Relaxed point defects in Sb2CuNaLi4 (R3m)

Each is one defect in a periodic cell, named by the atoms that it adds and removes. Nearby atoms may have rearranged, and its site needn't be the most stable one. Unless it was free, the lattice is the bulk crystal's, which may come from another functional.

Cu in place of one Sb atom (Cu8Li28Na7Sb13, charge -3, atomic moments summing to 0.4 μB), relaxed in r2SCAN:
56
Lattice="-2.3047 -6.6532 7.6348 -6.9142 -1.3306 -7.6348 4.6095 -5.3225 -7.6348" pbc="T T T"
Cu -2.271 -6.682 -12.528
Li -0.026 -5.34 -10.663
Li -2.303 -9.351 -10.618
Li -4.656 -5.343 -10.641
Na -2.336 -6.665 -9.573
Li -4.632 -7.995 -8.582
Li -0.016 -8.012 -8.593
Li -2.299 -4.014 -8.559
Sb -2.342 -9.346 -7.672
Sb 0.025 -5.35 -7.689
Sb -4.626 -5.324 -7.647
Li -4.713 -10.643 -6.688
Li 2.392 -6.693 -6.7
Li -4.646 -2.61 -6.688
Li -2.241 -6.602 -6.424
Li -4.432 -7.932 -5.771
Li 0.111 -7.836 -5.776
Li -2.374 -11.802 -5.66
Li 2.19 -4.074 -5.656
Li -2.366 -3.912 -5.702
Li -6.781 -4.089 -5.617
Cu -2.056 -8.921 -4.927
Cu -0.384 -5.41 -4.864
Cu -4.318 -5.394 -4.778
Sb -0.014 -10.674 -3.953
Sb -6.959 -6.677 -3.973
Cu -2.337 -6.654 -4.015
Sb 2.364 -6.711 -3.956
Sb -4.645 -2.645 -3.954
Sb 0.004 -2.631 -3.984
Sb -4.689 -10.702 -3.949
Li -4.425 -7.848 -3.309
Li -0.244 -7.846 -3.292
Li -2.357 -4.277 -3.212
Na -6.858 -9.276 -2.064
Na -2.341 -9.276 -2.121
Na 2.208 -9.286 -2.053
Na -0.056 -5.348 -2.062
Na -2.293 -1.438 -2.058
Na -4.61 -5.383 -2.014
Li -0.027 -10.685 -0.952
Li -2.328 -6.669 -0.996
Li -6.947 -6.647 -0.926
Li 0.035 -2.672 -0.919
Sb -0.038 -8.001 -0.058
Sb -4.631 -7.998 -0.018
Sb -2.316 -4.01 -0.037
Li -2.334 -9.329 0.909
Li -0.004 -5.363 0.927
Li -4.631 -5.293 0.96
Li -2.291 -6.679 1.902
Cu 0.08 -7.96 2.652
Cu -4.597 -7.896 2.691
Cu -2.241 -4.023 2.681
Li -2.336 -6.645 4.567
Sb -2.315 -6.654 7.603

One Na vacancy (Cu16Li64Na15Sb32, charge -1), relaxed in r2SCAN:
127
Lattice="9.2189 -5.3225 -7.6348 0 10.6451 -7.6348 9.2189 5.3225 7.6348" pbc="T T T"
Li 9.223 2.63 -13.155
Li 6.887 6.682 -13.179
Li 11.559 6.684 -13.064
Cu 9.205 5.336 -12.503
Li 9.21 3.32 -10.369
Li 7.419 6.346 -10.398
Li 10.757 6.205 -10.282
Na 13.71 5.389 -9.695
Na 11.525 9.163 -9.694
Li 9.211 -0.027 -8.572
Li 6.991 4.028 -8.576
Li 9.199 7.892 -8.552
Li 4.595 7.968 -8.576
Li 13.829 7.974 -8.568
Li 11.452 4.003 -8.548
Sb 4.615 10.609 -7.678
Sb 9.214 10.612 -7.669
Sb 9.212 2.625 -7.61
Sb 11.541 6.647 -7.603
Sb 6.884 6.655 -7.612
Li 9.214 5.318 -6.851
Li 9.223 -2.687 -6.71
Li 6.907 1.325 -6.706
Li 11.542 1.325 -6.704
Li 4.597 5.315 -6.704
Li 13.84 5.309 -6.71
Li 2.283 9.336 -6.702
Li 6.915 9.331 -6.706
Li 11.516 9.328 -6.71
Li 16.145 9.324 -6.708
Li 9.241 0.025 -5.764
Li 6.942 4.014 -5.776
Li 11.51 4.013 -5.766
Li 4.631 7.991 -5.771
Li 9.226 7.964 -5.764
Li 13.82 7.983 -5.773
Cu 6.936 -1.258 -4.967
Cu 11.587 -1.235 -4.978
Cu 2.361 6.646 -4.959
Cu 16.097 6.621 -4.967
Cu 4.703 10.678 -4.977
Cu 13.789 10.651 -4.96
Cu 4.632 2.694 -4.947
Cu 9.235 2.695 -4.909
Cu 13.842 2.689 -4.946
Cu 6.931 6.681 -4.911
Cu 11.533 6.675 -4.904
Cu 9.243 10.667 -4.941
Sb 9.222 -2.637 -3.997
Sb 6.912 1.32 -3.969
Sb 11.52 1.322 -3.965
Sb 4.606 5.302 -3.963
Sb 9.214 5.308 -3.992
Sb 13.824 5.299 -3.968
Sb 2.339 9.28 -3.993
Sb 6.912 9.302 -3.968
Sb 11.517 9.3 -3.968
Sb 16.092 9.269 -4
Li 4.603 -0.015 -3.075
Li 13.817 -0.012 -3.07
Li 2.289 4.001 -3.067
Li 6.912 3.992 -3.068
Li 11.518 3.997 -3.065
Li 16.142 4.002 -3.075
Li 9.21 7.988 -3.062
Li 6.896 11.976 -3.073
Li 11.534 11.983 -3.068
Li 9.216 0.006 -3.03
Li 4.61 7.988 -3.033
Li 13.817 7.979 -3.039
Na 6.894 -1.42 -2.044
Na 4.586 2.637 -1.997
Na 13.832 2.637 -2.005
Na 9.207 2.65 -1.987
Na 6.905 6.635 -1.993
Na 11.503 6.638 -1.986
Na 2.214 6.678 -2.038
Na 16.209 6.675 -2.043
Na 9.21 10.655 -1.995
Na 13.88 10.673 -2.036
Li 6.904 1.287 -0.961
Li 11.517 1.272 -0.965
Li 4.577 5.317 -0.962
Li 13.848 5.319 -0.963
Li 6.873 9.318 -0.972
Li 11.539 9.312 -0.956
Li 16.128 1.309 -0.866
Li 9.21 5.305 -0.944
Li 9.211 13.297 -0.855
Li 2.294 1.31 -0.83
Sb 13.812 -0.023 -0.033
Sb 2.295 3.988 -0.036
Sb 6.9 3.974 -0.032
Sb 11.528 3.97 -0.031
Sb 16.129 3.985 -0.039
Sb 4.593 7.977 -0.036
Sb 9.213 7.979 -0.033
Sb 13.846 7.978 -0.04
Sb 6.894 11.96 -0.041
Sb 11.526 11.961 -0.033
Sb 9.209 15.954 -0.01
Li 4.585 2.644 0.93
Li 9.224 2.663 0.928
Li 13.842 2.653 0.933
Li 6.919 6.652 0.923
Li 11.529 6.659 0.928
Li 9.213 10.667 0.934
Li 6.943 1.366 1.854
Li 11.532 1.354 1.863
Li 4.657 5.324 1.856
Li 9.231 5.328 1.878
Li 13.83 5.327 1.856
Li 6.935 9.298 1.852
Li 11.517 9.317 1.864
Cu 6.901 4 2.708
Cu 11.576 4.005 2.704
Cu 9.235 8.037 2.703
Sb 4.608 2.648 3.655
Sb 9.218 2.638 3.663
Sb 13.853 2.629 3.663
Sb 6.912 6.637 3.658
Sb 11.519 6.637 3.66
Sb 9.217 10.656 3.666
Li 9.208 5.317 4.574
Na 6.906 3.975 5.633
Na 11.503 3.988 5.639
Na 9.212 7.952 5.63

One Li vacancy (Cu16Li63Na16Sb32, charge -1), relaxed in r2SCAN:
127
Lattice="9.2189 -5.3225 -7.6348 0 10.6451 -7.6348 9.2189 5.3225 7.6348" pbc="T T T"
Sb 9.215 5.31 -15.188
Li 9.223 2.699 -13.379
Cu 9.237 5.344 -12.525
Li 9.216 2.667 -10.694
Li 6.909 6.65 -10.69
Li 11.508 6.655 -10.696
Na 9.207 5.309 -9.612
Li 9.214 -0.108 -8.626
Li 6.899 3.965 -8.581
Li 11.526 3.968 -8.58
Li 4.524 8.007 -8.624
Li 9.208 7.976 -8.579
Li 13.893 8.014 -8.625
Sb 9.214 2.629 -7.667
Sb 6.895 6.644 -7.667
Sb 11.531 6.647 -7.667
Li 9.219 -2.65 -6.719
Li 6.922 1.333 -6.714
Li 11.527 1.33 -6.708
Li 4.606 5.319 -6.71
Li 9.219 5.322 -6.704
Li 13.829 5.323 -6.711
Li 2.314 9.304 -6.72
Li 6.911 9.314 -6.71
Li 11.52 9.326 -6.707
Li 16.119 9.309 -6.718
Li 9.234 0.012 -5.786
Li 4.651 0.051 -5.784
Li 6.916 3.995 -5.766
Li 11.54 3.997 -5.767
Li 4.621 7.984 -5.784
Li 9.227 7.994 -5.765
Li 13.828 7.993 -5.788
Li 6.951 -3.998 -5.742
Cu 6.944 -1.305 -4.941
Cu 11.542 -1.31 -4.941
Cu 4.607 2.681 -4.938
Cu 9.241 2.684 -4.94
Cu 13.864 2.679 -4.939
Cu 2.325 6.683 -4.941
Cu 6.928 6.68 -4.94
Cu 11.55 6.682 -4.937
Cu 16.15 6.679 -4.945
Cu 4.63 10.667 -4.944
Cu 9.246 10.676 -4.943
Cu 13.849 10.672 -4.943
Sb 9.211 -2.666 -3.964
Sb 6.91 1.307 -3.976
Sb 11.52 1.305 -3.974
Sb 4.6 5.308 -3.977
Sb 9.218 5.305 -3.977
Sb 13.832 5.304 -3.978
Sb 2.31 9.293 -3.964
Sb 6.906 9.301 -3.978
Sb 11.527 9.303 -3.973
Sb 16.12 9.29 -3.964
Li 4.576 -0.026 -3.058
Li 9.208 0.013 -3.062
Li 6.9 3.989 -3.072
Li 11.53 3.987 -3.072
Li 16.16 3.97 -3.059
Li 4.614 7.98 -3.06
Li 9.217 7.996 -3.07
Li 13.815 7.973 -3.066
Li 13.848 -0.03 -3.045
Li 2.27 3.977 -3.047
Li 6.896 12.019 -3.049
Li 11.52 12.014 -3.04
Na 6.893 -1.347 -2.001
Na 11.509 -1.345 -2
Na 4.599 2.638 -2.008
Na 13.83 2.632 -2.012
Na 9.211 2.687 -2
Na 2.289 6.632 -2.003
Na 6.936 6.627 -2.001
Na 11.49 6.628 -1.994
Na 16.132 6.627 -2.009
Na 4.588 10.645 -2.007
Na 13.816 10.629 -2.005
Na 9.199 10.651 -2.017
Li 6.905 1.311 -0.951
Li 4.599 5.303 -0.953
Li 13.827 5.3 -0.958
Li 6.902 9.303 -0.956
Li 11.513 9.303 -0.954
Li 2.316 1.326 -0.885
Li 11.519 1.311 -0.948
Li 16.11 1.325 -0.88
Li 9.212 13.267 -0.88
Li 9.213 5.31 -0.733
Sb 6.88 3.963 -0.056
Sb 11.549 3.958 -0.055
Sb 9.211 8.008 -0.056
Sb 4.593 -0.019 -0.034
Sb 9.207 -0.001 -0.032
Sb 13.821 -0.011 -0.03
Sb 2.305 3.974 -0.028
Sb 16.134 3.971 -0.03
Sb 4.615 7.962 -0.03
Sb 13.812 7.96 -0.032
Sb 6.903 11.971 -0.032
Sb 11.512 11.954 -0.031
Li 4.606 2.656 0.932
Li 9.214 2.745 0.941
Li 13.835 2.663 0.933
Li 6.982 6.613 0.935
Li 11.454 6.61 0.936
Li 9.216 10.652 0.931
Li 2.289 1.318 1.887
Li 6.947 1.317 1.867
Li 11.512 1.349 1.878
Li 4.613 5.356 1.868
Li 6.9 9.309 1.857
Li 11.556 9.313 1.864
Cu 6.838 3.967 2.638
Cu 11.664 4.029 2.631
Li 9.222 5.322 2.638
Cu 9.247 8.097 2.63
Sb 9.205 2.603 3.644
Sb 6.869 6.648 3.637
Sb 11.562 6.659 3.636
Sb 4.6 2.64 3.66
Sb 13.828 2.643 3.664
Sb 9.218 10.632 3.659
Na 7.188 4.145 5.518
Na 11.232 4.143 5.504
Na 9.207 7.65 5.501
